Relaxed crystal structures

Ba2Cu2CoO2S2 (I4/mmm), relaxed in r2SCAN:
{"group": "I4/mmm", "cell": {"a": 4.007, "c": 19.359}, "sites": [["Ba", "4e", 0, 0, 0.4037], ["Cu", "4d", 0, 0.5, 0.25], ["Co", "2a", 0, 0, 0], ["O", "4c", 0, 0.5, 0], ["S", "4e", 0, 0, 0.1813]]}

TlBaLaCuO5 (P4mm), relaxed in r2SCAN:
{"group": "P4mm", "cell": {"a": 3.827, "c": 9.09}, "sites": [["Tl", "1a", 0, 0, 0], ["Ba", "1b", 0.5, 0.5, 0.2925], ["La", "1b", 0.5, 0.5, 0.7092], ["Cu", "1a", 0, 0, 0.5162], ["O", "2c", 0.5, 0, 0.5281], ["O", "1a", 0, 0, 0.225], ["O", "1a", 0, 0, 0.7736], ["O", "1b", 0.5, 0.5, 0.9777]]}

BaSrCuHgO4 (P4mm), relaxed in r2SCAN:
{"group": "P4mm", "cell": {"a": 3.836, "c": 9.458}, "sites": [["Hg", "1a", 0, 0, 0], ["Ba", "1b", 0.5, 0.5, 0.3122], ["Sr", "1b", 0.5, 0.5, 0.6931], ["Cu", "1a", 0, 0, 0.5191], ["O", "2c", 0.5, 0, 0.5171], ["O", "1a", 0, 0, 0.2096], ["O", "1a", 0, 0, 0.7907]]}

Ba2CuPdO4 (Pmmm), relaxed in r2SCAN:
{"group": "Pmmm", "cell": {"a": 4.058, "b": 8.025, "c": 3.806}, "sites": [["Ba", "2p", 0.5, 0.2499, 0.5], ["Cu", "1a", 0, 0, 0], ["Pd", "1e", 0, 0.5, 0], ["O", "1b", 0.5, 0, 0], ["O", "1f", 0.5, 0.5, 0], ["O", "2m", 0, 0.2417, 0]]}

BaLaAgCuO4 (P4mm), relaxed in r2SCAN:
{"group": "P4mm", "cell": {"a": 3.773, "c": 9.23}, "sites": [["Ag", "1a", 0, 0, 0], ["Ba", "1b", 0.5, 0.5, 0.2844], ["La", "1b", 0.5, 0.5, 0.7007], ["Cu", "1a", 0, 0, 0.507], ["O", "2c", 0.5, 0, 0.527], ["O", "1a", 0, 0, 0.2195], ["O", "1a", 0, 0, 0.7785]]}

BaCaCuHgO4 (P4mm), relaxed in r2SCAN:
{"group": "P4mm", "cell": {"a": 3.798, "c": 9.339}, "sites": [["Hg", "1a", 0, 0, 0], ["Ba", "1b", 0.5, 0.5, 0.3149], ["Ca", "1b", 0.5, 0.5, 0.6837], ["Cu", "1a", 0, 0, 0.5335], ["O", "2c", 0.5, 0, 0.5293], ["O", "1a", 0, 0, 0.2136], ["O", "1a", 0, 0, 0.7887]]}
